Relaxed structures from a DFT study of an O vacancy holding one H in amorphous InGaZnO4

They can include metastable forms and reference structures, such as a clean host or a free molecule. Learned potentials proposed many of the starting structures, and made any amorphous part.

A periodic cell (24 Ga, 1 H, 24 In, 95 O and 24 Zn atoms, charge +1), relaxed in r2SCAN:
168
Lattice="12.9342 0 0 0 12.9342 0 0 0 12.9342" pbc="T T T"
O 1.293 1.429 0.083
O 0.511 11.316 0.086
O 11.641 8.556 0.207
In 7.741 8.718 0.247
O 12.008 3.207 0.315
In 10.197 11.791 0.269
O 5.226 11.194 0.483
In 10.113 4.042 0.563
O 4.809 5.213 0.656
O 8.195 5.183 0.737
Zn 3.752 3.669 0.836
O 8.741 2.482 0.915
Zn 6.961 3.555 0.94
O 10.839 6.024 0.933
O 1.069 6.599 0.958
O 2.621 9.529 1.075
Zn 7.006 11.413 1.137
O 10.957 0.354 1.467
O 4.567 7.63 1.65
Ga 1.57 10.958 1.568
Zn 2.018 1.292 1.843
Zn 12.051 1.987 1.803
O 9.09 8.087 1.83
Ga 10.796 8.858 1.818
In 4.638 9.742 1.81
O 2.728 12.414 1.86
Zn 12.433 6.221 2.045
In 2.472 7.591 2.017
O 6.747 9.543 1.997
Ga 8.843 6.264 2.105
O 7.903 12.711 2.104
O 10.451 10.626 2.224
O 3.076 2.821 2.496
O 5.973 3.776 2.575
In 9.335 1.316 2.662
O 10.615 3.032 2.715
In 5.252 5.77 2.756
O 0.362 1.019 2.911
Zn 11.9 12.201 2.885
O 0.418 10.9 2.991
O 7.21 6.526 3.127
O 11.848 7.946 3.062
Zn 4.956 2.404 3.33
O 0.006 4.835 3.303
O 3.093 5.882 3.265
Ga 3.64 12.352 3.44
O 5.156 0.458 3.517
Zn 7.419 8.508 3.505
In 1.931 4.188 3.721
O 9.734 5.807 3.675
O 4.161 10.617 3.683
Ga 6.929 12.862 3.658
O 2.294 8.663 3.768
O 7.779 1.465 4.147
O 10.374 12.88 4.121
In 11.194 4.241 4.306
In 0.351 9.239 4.304
In 9.638 10.889 4.397
Ga 0.892 1.05 4.653
O 7.385 11.394 4.66
O 2.658 0.291 4.772
Zn 7.788 5.523 4.768
In 10.639 7.523 4.798
O 8.963 8.862 4.75
O 1.217 2.776 5.093
O 5.447 5.889 5.1
Zn 2.414 6.78 5.064
O 6.18 8.753 5.076
Ga 3.323 9.631 5.11
O 11.496 9.833 5.148
O 5.001 2.792 5.294
O 0.551 7.302 5.276
O 12.773 0.07 5.748
O 8.165 3.9 5.742
O 2.795 4.842 5.822
Ga 6.255 10.484 5.781
O 11.046 2.782 5.852
In 7.12 2.13 5.972
Ga 4.622 4.49 5.972
O 11.016 5.665 5.953
O 3.575 8.01 6.005
O 1.686 10.153 6.018
Ga 5.315 7.488 6.109
In 10.746 0.621 6.179
In 4.007 1.028 6.215
O 4.479 10.731 6.257
O 7.965 6.525 6.409
O 10.001 11.491 6.486
Zn 8.132 8.426 6.601
O 5.942 0.579 6.754
Ga 9.624 3.472 6.814
Zn 1.045 11.98 6.765
In 1.554 3.468 7.023
In 12.676 6.546 6.976
O 10.921 8.047 6.98
Ga 11.179 9.967 7.022
O 8.957 1.708 7.144
O 7.286 10.041 7.288
Zn 9.761 6.433 7.505
O 5.549 4.504 7.601
O 2.777 12.611 7.586
O 3.41 2.49 7.666
Ga 1.323 9.394 7.729
O 5.703 7.63 7.942
O 12.798 10.677 7.891
Zn 8.697 11.243 7.896
O 0.831 1.773 8.032
O 0.451 4.89 7.952
Ga 3.805 11.116 7.969
O 9.576 4.611 8.286
In 7.028 6.002 8.325
O 0.737 7.803 8.282
O 11.076 0.493 8.549
O 8.537 7.543 8.633
Zn 6.186 0.187 8.682
Ga 4.683 3.352 8.758
O 2.772 9.813 8.766
O 10.279 10.235 8.767
Zn 2.416 1.094 8.931
O 5.304 11.364 8.921
Zn 9.256 1.171 9.045
In 6.113 9.357 9.116
O 8.041 12.599 9.057
Ga 12.46 1.608 9.29
O 5.825 2.042 9.427
In 11.678 11.617 9.596
O 11.62 3.171 9.768
Zn 0.193 4.479 9.793
Ga 9.992 3.991 10.007
In 9.53 8.662 10.044
O 3.841 4.156 10.121
Zn 0.114 7.574 10.07
O 0.196 0.082 10.239
O 7.185 5.168 10.187
O 8.846 2.564 10.32
O 7.768 9.794 10.261
Zn 7.001 3.321 10.435
O 11.202 7.501 10.469
O 1.1 2.894 10.609
O 3.214 1.175 10.695
In 2.845 9.219 10.938
O 4.919 9.468 10.919
O 0.482 5.918 11.012
O 0.8 9.149 10.996
In 7.917 11.712 10.98
Ga 2.933 3.028 11.165
O 6.02 12.58 11.235
Zn 5.206 1.396 11.337
O 3.009 11.309 11.407
O 10.029 5.024 11.516
O 11.161 10.811 11.485
Ga 4.831 11.235 11.613
O 9.344 0.083 11.704
Zn 7.859 6.008 11.785
In 1.618 12.762 11.752
O 3.162 7.209 11.93
O 9.052 7.644 11.92
Zn 8.402 1.646 12.155
O 6.596 2.517 12.193
Ga 10.753 6.848 12.155
Ga 12.58 9.851 12.223
Ga 1.752 6.014 12.286
O 6.439 7.345 12.327
Ga 0.58 3.005 12.371
H 4.042 2.5 12.562
O 2.104 4.18 12.642
Ga 4.781 6.862 12.798
O 8.378 10.692 12.843

A periodic cell (24 Ga, 1 H, 24 In, 95 O and 24 Zn atoms, charge +1), relaxed in HSE06:
168
Lattice="12.9342 0 0 0 12.9342 0 0 0 12.9342" pbc="T T T"
O 1.312 1.429 0.074
O 0.543 11.314 0.093
O 11.634 8.581 0.216
O 12.001 3.179 0.303
In 7.749 8.702 0.263
In 10.185 11.776 0.262
In 10.128 4.048 0.547
O 5.232 11.179 0.498
O 4.777 5.246 0.668
O 8.208 5.178 0.738
Zn 3.729 3.696 0.849
O 8.765 2.49 0.905
Zn 6.98 3.538 0.939
O 10.866 6.013 0.908
O 1.091 6.621 0.964
O 2.637 9.535 1.116
Zn 7.024 11.393 1.138
O 10.939 0.328 1.466
Ga 1.579 10.958 1.584
O 4.565 7.644 1.665
Zn 2.011 1.287 1.843
Zn 12.031 1.964 1.797
O 9.092 8.058 1.821
Ga 10.788 8.853 1.824
In 4.645 9.745 1.829
O 2.725 12.414 1.894
Zn 12.446 6.225 2.035
In 2.483 7.601 2.033
O 6.751 9.53 1.999
Ga 8.818 6.246 2.121
O 7.882 12.729 2.092
O 10.425 10.613 2.226
O 3.054 2.832 2.504
O 5.937 3.77 2.54
In 9.333 1.307 2.65
O 10.612 3.012 2.722
In 5.24 5.765 2.749
O 0.358 1.021 2.914
Zn 11.887 12.181 2.882
O 0.404 10.878 2.984
O 7.193 6.51 3.134
O 11.831 7.941 3.074
Zn 4.934 2.408 3.336
O 0.001 4.835 3.305
O 3.089 5.881 3.268
O 5.162 0.458 3.518
Zn 7.417 8.497 3.51
Ga 3.649 12.356 3.46
In 1.921 4.198 3.723
O 9.721 5.791 3.676
O 4.152 10.615 3.69
Ga 6.932 12.863 3.654
O 2.28 8.663 3.778
O 7.79 1.46 4.139
O 10.363 12.861 4.125
In 11.19 4.236 4.293
In 0.342 9.23 4.306
In 9.644 10.878 4.416
Ga 0.896 1.065 4.649
O 8.974 8.855 4.743
O 7.383 11.395 4.656
O 2.67 0.318 4.779
Zn 7.767 5.511 4.788
In 10.632 7.51 4.794
O 1.215 2.789 5.093
O 5.437 5.891 5.106
Zn 2.417 6.782 5.072
O 6.201 8.746 5.092
Ga 3.314 9.629 5.113
O 11.505 9.843 5.155
O 5.006 2.803 5.297
O 0.556 7.31 5.287
O 12.779 0.099 5.756
O 11.028 2.778 5.826
O 8.147 3.886 5.77
O 2.792 4.838 5.816
Ga 6.261 10.48 5.781
O 11.028 5.673 5.931
In 7.129 2.114 5.955
Ga 4.616 4.495 5.978
O 3.584 8.012 5.998
O 1.687 10.154 6.024
Ga 5.317 7.49 6.112
In 10.747 0.614 6.159
In 4.004 1.056 6.221
O 4.485 10.716 6.252
O 7.943 6.513 6.426
O 10.009 11.486 6.495
Zn 8.132 8.418 6.597
O 5.934 0.601 6.74
Ga 9.622 3.449 6.811
Zn 1.041 11.981 6.757
In 1.549 3.475 7.015
In 12.671 6.551 6.967
O 10.901 8.045 6.96
Ga 11.182 9.96 7.024
O 8.972 1.682 7.125
O 7.297 10.041 7.28
Zn 9.747 6.404 7.492
O 5.517 4.539 7.615
O 2.783 12.622 7.576
O 3.407 2.508 7.658
Ga 1.315 9.4 7.729
O 0.46 4.902 7.935
O 5.706 7.658 7.945
O 12.797 10.682 7.89
Ga 3.799 11.122 7.949
Zn 8.711 11.225 7.916
O 0.835 1.802 8.047
O 9.627 4.582 8.277
In 6.997 6.026 8.339
O 0.696 7.823 8.275
O 11.088 0.487 8.568
O 8.545 7.519 8.631
Zn 6.197 0.188 8.656
Ga 4.674 3.365 8.76
O 2.765 9.824 8.757
O 10.301 10.224 8.78
Zn 2.417 1.101 8.93
O 5.304 11.37 8.886
Zn 9.262 1.158 9.035
In 6.108 9.388 9.106
O 8.042 12.594 9.06
Ga 12.467 1.604 9.297
O 5.827 2.053 9.407
In 11.692 11.617 9.596
O 11.646 3.166 9.793
Zn 0.231 4.475 9.783
Ga 10.015 3.977 10.005
In 9.522 8.644 10.027
O 3.84 4.15 10.131
Zn 0.111 7.585 10.08
O 0.219 0.075 10.229
O 7.181 5.169 10.176
O 7.784 9.808 10.213
O 8.861 2.559 10.309
Zn 7.016 3.316 10.424
O 11.199 7.52 10.489
O 1.119 2.899 10.626
O 3.224 1.177 10.693
In 2.846 9.233 10.917
O 4.912 9.485 10.897
O 0.516 5.927 10.993
O 0.812 9.151 11.012
In 7.902 11.702 10.975
Ga 2.942 3.025 11.181
O 6.015 12.554 11.24
Zn 5.222 1.384 11.308
O 3.007 11.309 11.42
O 10.027 5.018 11.507
O 11.199 10.852 11.498
Ga 4.822 11.227 11.641
O 9.31 0.059 11.723
Zn 7.841 6.014 11.781
In 1.62 12.762 11.751
O 3.166 7.231 11.927
O 9.039 7.645 11.91
Zn 8.409 1.65 12.151
O 6.599 2.512 12.18
Ga 10.734 6.848 12.153
Ga 12.592 9.861 12.234
Ga 1.758 6.032 12.287
O 6.433 7.356 12.347
Ga 0.588 3.007 12.38
H 4.025 2.522 12.558
O 2.088 4.197 12.654
Ga 4.771 6.886 12.809
O 8.374 10.666 12.828

A periodic cell (24 Ga, 24 In, 96 O and 24 Zn atoms), relaxed in r2SCAN:
168
Lattice="12.9342 0 0 0 12.9342 0 0 0 12.9342" pbc="T T T"
O 1.095 1.401 0.111
O 0.449 11.316 0.125
O 12.018 3.212 0.195
O 1.953 4.382 0.214
O 11.552 8.608 0.236
In 7.723 8.737 0.256
In 10.222 11.792 0.267
O 5.296 11.279 0.509
In 10.196 4.088 0.634
O 4.902 5.22 0.707
O 8.229 5.23 0.77
Zn 3.715 3.763 0.893
O 8.81 2.538 0.988
Zn 7.028 3.637 1.024
O 10.866 6.074 0.968
O 0.964 6.949 0.957
O 2.652 9.584 1.117
Zn 7.078 11.431 1.261
O 10.94 0.344 1.479
Zn 12.128 1.912 1.62
Ga 1.564 10.997 1.58
Zn 2.158 1.348 1.713
O 4.6 7.682 1.681
In 4.649 9.823 1.823
O 9.055 8.104 1.861
Ga 10.748 8.889 1.864
O 2.753 12.426 1.856
In 2.506 7.651 2.048
O 6.749 9.57 2.026
Zn 12.451 6.323 2.074
Ga 8.82 6.286 2.164
O 7.833 12.859 2.16
O 10.408 10.652 2.271
O 3.115 2.832 2.612
In 9.367 1.365 2.731
O 10.746 3.011 2.709
O 6.053 3.822 2.682
O 0.418 1.01 2.835
In 5.261 5.802 2.801
Zn 11.917 12.236 2.902
O 0.414 10.909 3.01
O 11.793 7.988 3.117
O 7.211 6.557 3.198
O 0.024 4.949 3.316
O 3.086 5.923 3.252
Zn 4.98 2.471 3.411
Ga 3.642 12.399 3.446
O 5.153 0.515 3.56
Zn 7.401 8.541 3.55
In 1.913 4.205 3.681
O 9.716 5.777 3.712
O 4.159 10.659 3.726
Ga 6.937 0.025 3.773
O 2.276 8.694 3.804
O 10.382 12.894 4.135
O 7.839 1.506 4.322
In 11.253 4.244 4.302
In 0.322 9.246 4.325
In 9.633 10.905 4.421
Ga 0.873 1.086 4.583
O 7.38 11.391 4.638
O 2.631 0.332 4.758
Zn 7.751 5.508 4.843
In 10.607 7.5 4.842
O 8.959 8.871 4.785
O 1.085 2.827 5.057
O 5.429 5.939 5.111
Zn 2.373 6.795 5.062
O 6.19 8.801 5.139
Ga 3.306 9.643 5.141
O 11.489 9.87 5.187
O 0.521 7.324 5.315
O 5.02 2.822 5.412
O 12.76 0.12 5.719
O 11.011 2.81 5.841
O 2.742 4.839 5.763
Ga 6.234 10.569 5.819
O 8.057 3.939 5.937
Ga 4.572 4.553 5.969
O 11.025 5.662 5.967
O 3.546 8.003 6.016
Ga 5.293 7.534 6.146
O 1.659 10.134 6.052
In 10.728 0.649 6.178
In 3.999 1.004 6.202
In 7.086 2.1 6.203
O 4.453 10.678 6.325
O 7.944 6.557 6.468
O 9.981 11.514 6.506
O 5.913 0.34 6.587
Zn 8.074 8.466 6.611
Zn 0.997 11.944 6.665
Ga 9.621 3.509 6.839
In 1.505 3.476 6.978
In 12.655 6.551 7.017
O 10.891 8.048 7.01
Ga 11.152 9.97 7.043
O 9.005 1.714 7.171
O 7.268 10.1 7.324
O 2.717 12.585 7.497
Zn 9.722 6.46 7.588
O 3.353 2.467 7.669
O 5.287 4.763 7.665
Ga 1.296 9.42 7.788
O 12.767 10.695 7.906
Zn 8.694 11.281 7.928
O 0.707 1.853 8.04
O 0.516 4.925 7.997
O 5.679 7.718 7.979
Ga 3.761 11.142 8.009
O 9.753 4.625 8.325
O 0.707 7.823 8.32
In 6.95 6.06 8.382
Zn 6.166 0.198 8.617
O 11.005 0.495 8.558
Ga 4.779 3.26 8.605
O 6.296 2.19 8.653
O 8.497 7.576 8.699
Zn 2.237 1.024 8.823
O 2.729 9.86 8.841
O 10.251 10.24 8.777
O 5.25 11.434 8.981
Zn 9.178 1.211 9.067
O 8.006 12.608 9.098
In 6.107 9.432 9.154
Ga 12.346 1.602 9.293
In 11.635 11.625 9.603
Zn 0.352 4.463 9.842
O 11.738 3.193 9.944
Ga 10.064 4.01 10.065
Zn 0.118 7.562 10.116
In 9.513 8.698 10.089
O 7.214 5.131 10.178
O 0.107 0.11 10.25
O 8.876 2.612 10.344
O 7.756 9.855 10.317
Zn 6.858 3.256 10.381
O 4.483 3.557 10.353
O 3.037 0.811 10.494
O 11.201 7.543 10.511
O 1.456 3.094 10.752
O 0.797 9.139 11.048
In 2.845 9.221 11.045
O 4.917 9.539 10.956
In 7.873 11.777 11.045
Ga 3.203 2.54 11.124
O 0.527 5.931 11.066
O 5.978 12.692 11.281
O 11.142 10.797 11.482
O 10.024 5.068 11.557
O 2.96 11.253 11.628
Ga 4.787 11.313 11.648
O 9.354 0.106 11.727
Zn 7.875 5.989 11.777
In 1.55 12.758 11.752
O 9.033 7.665 11.941
O 3.171 7.205 12.005
Zn 8.591 1.773 12.176
O 6.77 2.615 12.245
Ga 10.735 6.88 12.191
Ga 12.556 9.84 12.25
Zn 5.437 1.27 12.283
O 6.441 7.356 12.317
Ga 1.693 6.078 12.435
Ga 0.739 3.134 12.453
O 3.833 2.094 12.836
Ga 4.803 6.869 12.853
O 8.379 10.724 12.89

A periodic cell (24 Ga, 1 H, 24 In, 95 O and 24 Zn atoms, net moment 1 μB), relaxed in r2SCAN:
168
Lattice="12.9342 0 0 0 12.9342 0 0 0 12.9342" pbc="T T T"
O 1.402 1.467 0.006
O 0.501 11.315 0.102
O 12.038 3.134 0.208
O 11.57 8.622 0.224
O 1.912 4.433 0.258
In 7.73 8.74 0.264
In 10.198 11.842 0.302
O 5.394 11.119 0.355
H 4.226 0.957 0.543
In 10.203 4.069 0.585
Zn 3.725 3.781 0.796
O 8.238 5.231 0.791
O 8.785 2.537 0.928
O 10.9 6.045 0.933
O 0.94 6.981 0.927
Zn 7.08 3.622 1.08
O 2.687 9.542 1.085
Zn 7.072 11.425 1.267
O 10.985 0.363 1.501
O 4.597 7.5 1.589
Ga 1.569 10.938 1.576
Zn 12.111 1.967 1.734
Zn 2.134 1.25 1.752
In 4.657 9.78 1.763
O 9.074 8.106 1.858
Ga 10.765 8.894 1.857
O 2.738 12.344 1.878
In 2.498 7.621 2.023
O 6.714 9.522 2.016
Zn 12.457 6.312 2.065
Ga 8.829 6.298 2.169
O 7.888 12.787 2.185
O 10.438 10.657 2.266
O 3.097 2.822 2.447
O 5.691 3.938 2.387
In 9.348 1.332 2.686
O 10.698 3.02 2.71
O 0.444 0.993 2.829
In 5.255 5.907 2.949
Zn 11.928 12.22 2.912
O 0.399 10.864 2.984
O 11.806 7.972 3.1
O 5.209 0.5 3.174
O 3.08 5.895 3.214
O 7.23 6.564 3.234
Zn 4.954 2.421 3.298
O 0.025 4.913 3.279
Ga 3.727 12.388 3.413
In 1.917 4.16 3.606
Zn 7.395 8.601 3.567
O 9.722 5.77 3.708
O 4.217 10.633 3.703
O 2.292 8.692 3.761
Ga 6.899 12.902 3.814
O 10.411 12.906 4.141
O 7.802 1.53 4.203
In 11.263 4.228 4.309
In 0.334 9.223 4.317
In 9.643 10.906 4.392
O 7.479 11.235 4.469
Ga 0.966 1.044 4.576
O 2.749 0.361 4.733
O 8.997 8.838 4.734
In 10.633 7.497 4.844
Zn 7.874 5.542 4.876
O 1.064 2.814 4.989
O 5.426 5.933 5.14
Zn 2.369 6.726 5.067
Ga 3.32 9.618 5.111
O 6.21 8.835 5.184
O 11.492 9.826 5.187
O 5.078 2.749 5.299
O 0.534 7.298 5.298
O 12.82 0.094 5.692
O 2.793 4.779 5.701
Ga 6.225 10.802 5.816
O 5.962 12.845 5.807
O 11.023 2.809 5.872
O 8.065 3.912 5.883
Ga 4.619 4.469 5.931
O 11.039 5.653 5.94
O 3.528 7.961 5.973
O 1.656 10.117 6.022
In 7.115 2.013 6.1
In 10.777 0.64 6.172
Ga 5.281 7.558 6.156
In 4.159 0.906 6.264
Zn 7.944 8.518 6.419
O 4.431 10.562 6.352
O 7.975 6.599 6.499
O 9.992 11.504 6.499
Zn 1.035 11.934 6.682
Ga 9.601 3.506 6.835
In 1.5 3.442 6.916
In 12.647 6.527 7.001
O 10.9 8.031 7.036
Ga 11.139 9.961 7.038
O 8.982 1.69 7.135
O 7.264 10.131 7.294
O 2.773 12.567 7.512
O 3.317 2.452 7.554
O 5.428 4.598 7.606
Zn 9.693 6.537 7.643
Ga 1.27 9.391 7.744
O 5.876 1.65 7.944
O 0.556 4.912 7.946
O 12.768 10.689 7.888
Zn 8.694 11.284 7.924
O 0.716 1.828 8.02
O 5.659 7.645 7.982
Ga 3.748 11.064 8
O 9.668 4.652 8.308
O 0.708 7.794 8.296
In 6.961 6.002 8.407
O 11.027 0.493 8.526
Ga 4.843 3.088 8.468
Zn 2.278 1.057 8.801
O 2.685 9.818 8.82
O 10.255 10.238 8.782
O 8.444 7.483 8.86
Zn 9.186 1.204 9.039
O 5.236 11.345 8.973
Zn 6.11 0.125 9.087
In 6.163 9.355 9.119
O 8.023 12.595 9.128
Ga 12.353 1.618 9.278
In 11.654 11.629 9.588
Zn 0.33 4.493 9.794
O 11.726 3.227 9.868
Ga 10.022 3.993 10.036
Zn 0.113 7.588 10.094
In 9.515 8.707 10.103
O 4.438 3.46 10.168
O 0.115 0.125 10.25
O 8.91 2.578 10.294
O 7.056 5.19 10.289
O 7.759 9.858 10.325
O 3.078 0.866 10.495
O 11.204 7.551 10.497
O 1.416 3.143 10.722
O 4.909 9.459 10.873
O 0.492 5.947 11.047
O 0.767 9.184 11.007
In 2.827 9.204 10.98
In 7.929 11.754 11.088
Ga 3.153 2.583 11.168
O 5.983 12.718 11.16
Zn 5.864 4.133 11.313
O 9.999 5.07 11.53
O 11.132 10.862 11.492
O 3.002 11.237 11.537
Ga 4.832 11.253 11.523
Zn 7.978 6.043 11.749
In 1.593 12.727 11.709
O 9.263 0.167 11.834
Zn 8.432 1.889 12.037
O 3.135 7.233 11.952
O 9.083 7.693 11.973
Ga 10.783 6.901 12.189
Ga 12.54 9.875 12.23
O 6.583 2.612 12.331
O 6.473 7.375 12.312
Ga 1.667 6.105 12.404
Zn 5.382 1.159 12.491
Ga 0.754 3.149 12.452
Ga 4.811 6.84 12.704
O 4.894 5.011 12.831
O 8.41 10.703 12.918

A periodic cell (24 Ga, 1 H, 24 In, 95 O and 24 Zn atoms, net moment 1 μB), relaxed in HSE06:
168
Lattice="12.9342 0 0 0 12.9342 0 0 0 12.9342" pbc="T T T"
O 0.526 11.311 0.105
O 12.023 3.126 0.203
O 1.876 4.448 0.239
O 11.569 8.646 0.236
In 7.743 8.717 0.284
In 10.184 11.832 0.296
O 5.388 11.133 0.397
H 4.184 0.966 0.487
In 10.205 4.084 0.562
Zn 3.67 3.777 0.758
O 8.255 5.235 0.801
O 8.808 2.55 0.924
O 10.941 6.032 0.9
O 0.968 6.983 0.937
Zn 7.093 3.625 1.09
O 2.707 9.546 1.118
Zn 7.099 11.4 1.28
O 10.964 0.341 1.501
O 4.597 7.493 1.61
Ga 1.579 10.939 1.585
Zn 2.115 1.259 1.746
Zn 12.08 1.956 1.729
In 4.668 9.777 1.781
O 9.084 8.079 1.852
Ga 10.764 8.892 1.868
O 2.723 12.357 1.895
In 2.509 7.627 2.036
O 6.718 9.508 2.017
Zn 12.473 6.306 2.062
Ga 8.799 6.287 2.197
O 7.87 12.805 2.18
O 10.413 10.647 2.271
O 3.086 2.845 2.443
O 5.735 3.949 2.43
In 9.343 1.329 2.683
O 10.688 3.006 2.726
O 0.433 1.005 2.833
Zn 11.919 12.208 2.908
In 5.245 5.896 2.96
O 0.388 10.844 2.974
O 11.798 7.964 3.11
O 5.206 0.511 3.187
O 3.076 5.896 3.222
O 7.213 6.561 3.25
Zn 4.943 2.438 3.297
O 0.021 4.902 3.289
Ga 3.73 12.394 3.411
In 1.914 4.169 3.616
Zn 7.387 8.59 3.576
O 9.709 5.765 3.719
O 4.205 10.636 3.693
O 2.284 8.692 3.767
Ga 6.899 12.912 3.812
O 10.402 12.89 4.145
O 7.813 1.521 4.213
In 11.251 4.226 4.303
In 0.33 9.217 4.316
In 9.642 10.903 4.405
O 7.477 11.252 4.477
Ga 0.967 1.056 4.571
O 2.751 0.37 4.726
O 9.005 8.84 4.724
In 10.63 7.496 4.842
Zn 7.865 5.531 4.9
O 1.095 2.816 4.997
O 5.412 5.94 5.148
Zn 2.381 6.729 5.078
Ga 3.316 9.619 5.104
O 6.214 8.837 5.191
O 11.5 9.828 5.187
O 5.077 2.757 5.307
O 0.546 7.305 5.301
O 12.821 0.118 5.693
O 2.798 4.779 5.706
O 11.008 2.801 5.85
Ga 6.229 10.813 5.822
O 5.951 12.86 5.818
O 8.058 3.894 5.902
Ga 4.619 4.473 5.941
O 11.053 5.664 5.921
O 3.539 7.971 5.971
O 1.657 10.116 6.021
In 7.115 2.002 6.101
In 10.775 0.633 6.157
In 4.153 0.919 6.243
Ga 5.284 7.566 6.161
O 4.431 10.565 6.329
Zn 7.943 8.519 6.399
O 7.949 6.599 6.517
O 10.003 11.494 6.505
Zn 1.023 11.928 6.665
Ga 9.597 3.474 6.833
In 1.515 3.443 6.918
In 12.652 6.53 6.984
O 10.883 8.026 7.018
Ga 11.145 9.952 7.037
O 8.99 1.662 7.12
O 7.273 10.132 7.283
O 3.332 2.447 7.545
O 2.771 12.571 7.487
O 5.41 4.615 7.619
Zn 9.686 6.496 7.621
Ga 1.269 9.395 7.74
O 5.906 1.669 7.95
O 0.568 4.92 7.92
O 12.769 10.689 7.884
Zn 8.709 11.263 7.941
O 0.726 1.852 8.031
O 5.669 7.677 7.988
Ga 3.738 11.068 7.968
O 9.709 4.613 8.296
O 0.674 7.812 8.281
In 6.932 6.026 8.432
O 11.04 0.491 8.533
Ga 4.854 3.088 8.462
Zn 2.283 1.045 8.785
O 2.687 9.825 8.807
O 10.278 10.225 8.792
O 8.483 7.401 8.891
O 5.24 11.353 8.906
Zn 9.192 1.193 9.032
Zn 6.125 0.117 9.07
In 6.142 9.399 9.108
O 8.034 12.585 9.136
Ga 12.364 1.618 9.281
In 11.661 11.63 9.582
Zn 0.351 4.498 9.773
O 11.745 3.225 9.877
Ga 10.041 3.98 10.033
Zn 0.115 7.608 10.093
In 9.511 8.682 10.082
O 0.125 0.115 10.241
O 4.439 3.421 10.166
O 8.939 2.563 10.296
O 7.006 5.204 10.298
O 7.778 9.863 10.262
O 3.054 0.861 10.494
O 11.213 7.584 10.528
O 1.407 3.143 10.723
O 4.908 9.498 10.862
O 0.541 5.964 11.009
O 0.784 9.186 11.023
In 2.835 9.222 10.969
In 7.918 11.73 11.082
Ga 3.132 2.574 11.156
O 5.982 12.684 11.159
Zn 5.831 4.128 11.329
O 9.982 5.07 11.515
O 11.163 10.901 11.502
O 2.995 11.241 11.551
Ga 4.819 11.258 11.58
Zn 7.983 6.048 11.729
In 1.586 12.73 11.711
O 9.215 0.141 11.862
Zn 8.439 1.892 12.04
O 3.148 7.254 11.956
O 9.077 7.702 11.965
Ga 10.776 6.928 12.202
Ga 12.549 9.885 12.234
O 6.585 2.616 12.347
O 6.47 7.384 12.336
Ga 0.736 3.151 12.444
Ga 1.673 6.127 12.395
Zn 5.404 1.148 12.486
Ga 4.811 6.842 12.722
O 1.39 1.471 12.931
O 4.877 5.017 12.854
O 8.403 10.674 12.904
